Relaxed surfaces of Cs4NiPtAs4 (Amm2)

Miller indices refer to the conventional cell with roughly a = 12.6 Å, b = 7.1 Å, c = 14.9 Å. A slab's termination, or an adsorbate's site, needn't be the most stable one. Unless it was free, the lattice is the bulk crystal's, which may come from another functional.

A (010) slab with CO added as an adsorbate (24 As, 1 C, 24 Cs, 6 Ni, 1 O and 6 Pt atoms), relaxed in r2SCAN with the first 36 atoms held:
62
Lattice="12.5923 0 0 0 14.8925 0 0 0 25.9242" pbc="T T F"
As 2.974 1.13 6.932
As 9.619 1.13 6.932
Cs 6.296 2.432 6.881
As 0 13.798 6.903
Cs 0 2.871 7.103
Cs 3.069 12.156 7.188
Cs 9.523 12.156 7.188
As 6.296 13.522 7.2
Ni 1.418 0.086 8.319
Ni 11.175 0.086 8.319
Cs 3.147 5.676 8.442
Cs 9.445 5.676 8.442
Cs 0 9.235 8.409
Cs 6.296 9.012 8.512
Pt 4.573 14.855 8.47
Pt 8.019 14.855 8.47
As 2.912 1.615 9.317
As 9.68 1.615 9.317
As 0 13.383 9.297
As 6.296 13.489 9.625
As 6.296 5.897 10.491
As 0 6.202 10.496
As 3.036 8.83 10.489
As 9.556 8.83 10.489
Cs 0 1.395 11.712
Cs 6.296 1.609 11.712
Cs 3.014 4.175 11.712
Cs 9.578 4.175 11.712
Pt 4.636 7.335 11.712
Pt 7.957 7.335 11.712
Ni 1.499 7.537 11.712
Ni 11.093 7.537 11.712
Cs 6.296 10.66 11.712
Cs 0 10.803 11.712
Cs 3.109 13.551 11.712
Cs 9.483 13.551 11.712
As 6.293 5.868 12.93
As 0.001 6.188 12.932
As 3.033 8.85 12.938
As 9.558 8.866 12.924
As 6.144 13.483 14.044
As 2.558 1.3 14.185
As 9.813 1.475 14.209
As 0.413 13.793 14.151
Cs 6.317 8.863 14.898
Pt 7.987 14.869 14.941
Cs 3.144 5.855 15.032
Cs 9.435 5.907 14.961
Pt 4.512 0.146 15.139
Cs 12.564 9.103 15.097
Ni 11.239 14.786 15.227
Ni 1.477 0.084 16.019
Cs 3.306 11.926 16.003
Cs 12.396 3.112 16.207
As 3.153 1.756 16.43
As 12.471 13.213 16.372
As 6.261 13.847 16.451
As 9.645 0.927 16.566
Cs 6.622 2.655 16.69
Cs 9.166 12.084 16.668
C 1.415 0.111 17.744
O 1.352 0.147 18.897

A (010) slab with CO added as an adsorbate (24 As, 1 C, 24 Cs, 6 Ni, 1 O and 6 Pt atoms), relaxed in r2SCAN with the first 36 atoms held:
62
Lattice="12.5923 0 0 0 14.8925 0 0 0 25.9242" pbc="T T F"
As 2.974 1.13 6.932
As 9.619 1.13 6.932
Cs 6.296 2.432 6.881
As 0 13.798 6.903
Cs 0 2.871 7.103
Cs 3.069 12.156 7.188
Cs 9.523 12.156 7.188
As 6.296 13.522 7.2
Ni 1.418 0.086 8.319
Ni 11.175 0.086 8.319
Cs 3.147 5.676 8.442
Cs 9.445 5.676 8.442
Cs 0 9.235 8.409
Cs 6.296 9.012 8.512
Pt 4.573 14.855 8.47
Pt 8.019 14.855 8.47
As 2.912 1.615 9.317
As 9.68 1.615 9.317
As 0 13.383 9.297
As 6.296 13.489 9.625
As 6.296 5.897 10.491
As 0 6.202 10.496
As 3.036 8.83 10.489
As 9.556 8.83 10.489
Cs 0 1.395 11.712
Cs 6.296 1.609 11.712
Cs 3.014 4.175 11.712
Cs 9.578 4.175 11.712
Pt 4.636 7.335 11.712
Pt 7.957 7.335 11.712
Ni 1.499 7.537 11.712
Ni 11.093 7.537 11.712
Cs 6.296 10.66 11.712
Cs 0 10.803 11.712
Cs 3.109 13.551 11.712
Cs 9.483 13.551 11.712
As 6.296 5.836 12.907
As 0 6.195 12.905
As 3.033 8.797 12.94
As 9.56 8.797 12.94
As 6.296 13.489 13.926
As 2.853 1.552 14.033
As 9.739 1.552 14.033
As 0 13.489 14.101
Cs 6.296 8.747 14.842
Pt 4.559 0.025 14.988
Pt 8.034 0.025 14.988
Cs 0 9.097 15.06
Ni 1.386 0.139 15.203
Ni 11.206 0.139 15.203
Cs 2.668 5.118 15.22
Cs 9.924 5.118 15.22
Cs 3.136 12.134 16.024
Cs 9.457 12.134 16.024
Cs 6.296 2.639 16.216
As 2.971 1.332 16.439
As 9.621 1.332 16.439
As 6.296 13.696 16.35
As 0 13.657 16.503
C 0 6.4 16.99
O 0 5.291 17.355
Cs 0 1.921 18.114

A (010) slab with CO added as an adsorbate (24 As, 1 C, 24 Cs, 6 Ni, 1 O and 6 Pt atoms), relaxed in r2SCAN with the first 36 atoms held:
62
Lattice="12.5923 0 0 0 14.8925 0 0 0 25.9242" pbc="T T F"
As 2.974 1.13 6.932
As 9.619 1.13 6.932
Cs 6.296 2.432 6.881
As 0 13.798 6.903
Cs 0 2.871 7.103
Cs 3.069 12.156 7.188
Cs 9.523 12.156 7.188
As 6.296 13.522 7.2
Ni 1.418 0.086 8.319
Ni 11.175 0.086 8.319
Cs 3.147 5.676 8.442
Cs 9.445 5.676 8.442
Cs 0 9.235 8.409
Cs 6.296 9.012 8.512
Pt 4.573 14.855 8.47
Pt 8.019 14.855 8.47
As 2.912 1.615 9.317
As 9.68 1.615 9.317
As 0 13.383 9.297
As 6.296 13.489 9.625
As 6.296 5.897 10.491
As 0 6.202 10.496
As 3.036 8.83 10.489
As 9.556 8.83 10.489
Cs 0 1.395 11.712
Cs 6.296 1.609 11.712
Cs 3.014 4.175 11.712
Cs 9.578 4.175 11.712
Pt 4.636 7.335 11.712
Pt 7.957 7.335 11.712
Ni 1.499 7.537 11.712
Ni 11.093 7.537 11.712
Cs 6.296 10.66 11.712
Cs 0 10.803 11.712
Cs 3.109 13.551 11.712
Cs 9.483 13.551 11.712
As 6.296 5.895 12.913
As 0 6.158 12.908
As 3.033 8.801 12.938
As 9.559 8.801 12.938
As 6.296 13.513 13.804
As 2.959 1.58 14.062
As 9.634 1.58 14.062
As 0 13.421 14.111
Cs 6.296 8.964 14.939
Cs 0 9.029 14.966
Pt 4.602 14.868 15.027
Pt 7.99 14.868 15.027
Ni 1.44 0.103 15.098
Ni 11.153 0.103 15.098
Cs 3.501 5.24 15.162
Cs 9.091 5.24 15.162
Cs 0 2.933 16.088
Cs 3.035 12.116 16.078
Cs 9.557 12.116 16.078
As 6.296 13.419 16.213
As 2.971 1.215 16.463
As 9.621 1.215 16.463
As 0 13.833 16.506
C 6.296 6.324 16.865
O 6.296 5.211 17.215
Cs 6.296 1.878 17.528

A (010) slab (24 As, 24 Cs, 6 Ni and 6 Pt atoms), relaxed in r2SCAN with the first 36 atoms held:
60
Lattice="12.5923 0 0 0 14.8925 0 0 0 25.9242" pbc="T T F"
As 2.974 1.13 6.932
As 9.619 1.13 6.932
Cs 6.296 2.432 6.881
As 0 13.798 6.903
Cs 0 2.871 7.103
Cs 3.069 12.156 7.188
Cs 9.523 12.156 7.188
As 6.296 13.522 7.2
Ni 1.418 0.086 8.319
Ni 11.175 0.086 8.319
Cs 3.147 5.676 8.442
Cs 9.445 5.676 8.442
Cs 0 9.235 8.409
Cs 6.296 9.012 8.512
Pt 4.573 14.855 8.47
Pt 8.019 14.855 8.47
As 2.912 1.615 9.317
As 9.68 1.615 9.317
As 0 13.383 9.297
As 6.296 13.489 9.625
As 6.296 5.897 10.491
As 0 6.202 10.496
As 3.036 8.83 10.489
As 9.556 8.83 10.489
Cs 0 1.395 11.712
Cs 6.296 1.609 11.712
Cs 3.014 4.175 11.712
Cs 9.578 4.175 11.712
Pt 4.636 7.335 11.712
Pt 7.957 7.335 11.712
Ni 1.499 7.537 11.712
Ni 11.093 7.537 11.712
Cs 6.296 10.66 11.712
Cs 0 10.803 11.712
Cs 3.109 13.551 11.712
Cs 9.483 13.551 11.712
As 6.296 5.897 12.932
As 0 6.202 12.928
As 3.036 8.828 12.935
As 9.556 8.828 12.935
As 6.297 13.486 13.803
As 2.915 1.617 14.108
As 9.68 1.618 14.108
As 0.002 13.391 14.122
Cs 6.297 9.01 14.912
Cs 3.149 5.665 14.984
Cs 9.444 5.665 14.984
Cs 0 9.238 15.013
Pt 4.577 14.858 14.954
Pt 8.019 14.857 14.952
Ni 1.423 0.088 15.108
Ni 11.172 0.088 15.107
Cs 3.072 12.16 16.229
Cs 9.523 12.159 16.228
As 6.298 13.527 16.229
Cs 0.001 2.865 16.326
As 2.979 1.135 16.493
As 9.617 1.133 16.493
As 0.001 13.797 16.517
Cs 6.298 2.43 16.558

A (010) slab with CO added as an adsorbate (24 As, 1 C, 24 Cs, 6 Ni, 1 O and 6 Pt atoms), relaxed in HSE06+D4 with the first 36 atoms held:
62
Lattice="12.5923 0 0 0 14.8925 0 0 0 25.9242" pbc="T T F"
As 2.974 1.13 6.932
As 9.619 1.13 6.932
Cs 6.296 2.432 6.881
As 0 13.798 6.903
Cs 0 2.871 7.103
Cs 3.069 12.156 7.188
Cs 9.523 12.156 7.188
As 6.296 13.522 7.2
Ni 1.418 0.086 8.319
Ni 11.175 0.086 8.319
Cs 3.147 5.676 8.442
Cs 9.445 5.676 8.442
Cs 0 9.235 8.409
Cs 6.296 9.012 8.512
Pt 4.573 14.855 8.47
Pt 8.019 14.855 8.47
As 2.912 1.615 9.317
As 9.68 1.615 9.317
As 0 13.383 9.297
As 6.296 13.489 9.625
As 6.296 5.897 10.491
As 0 6.202 10.496
As 3.036 8.83 10.489
As 9.556 8.83 10.489
Cs 0 1.395 11.712
Cs 6.296 1.609 11.712
Cs 3.014 4.175 11.712
Cs 9.578 4.175 11.712
Pt 4.636 7.335 11.712
Pt 7.957 7.335 11.712
Ni 1.499 7.537 11.712
Ni 11.093 7.537 11.712
Cs 6.296 10.66 11.712
Cs 0 10.803 11.712
Cs 3.109 13.551 11.712
Cs 9.483 13.551 11.712
As 6.293 5.885 12.912
As 0.001 6.17 12.918
As 3.045 8.859 12.918
As 9.548 8.863 12.906
As 6.14 13.496 13.976
As 0.447 13.853 14.109
As 2.527 1.225 14.166
As 9.805 1.446 14.159
Cs 6.378 8.885 14.898
Pt 7.977 14.857 14.916
Cs 3.155 5.909 15.01
Cs 9.421 5.901 14.952
Pt 4.502 0.115 15.104
Cs 12.522 9.078 15.076
Ni 11.237 14.779 15.202
Cs 3.315 11.877 15.82
Ni 1.503 0.024 16.049
Cs 12.401 3.085 16.036
As 12.5 13.165 16.285
As 3.128 1.712 16.396
As 6.252 13.794 16.376
As 9.634 0.947 16.511
Cs 6.594 2.583 16.706
Cs 9.197 12.217 16.913
C 1.469 14.88 17.769
O 1.444 14.863 18.914
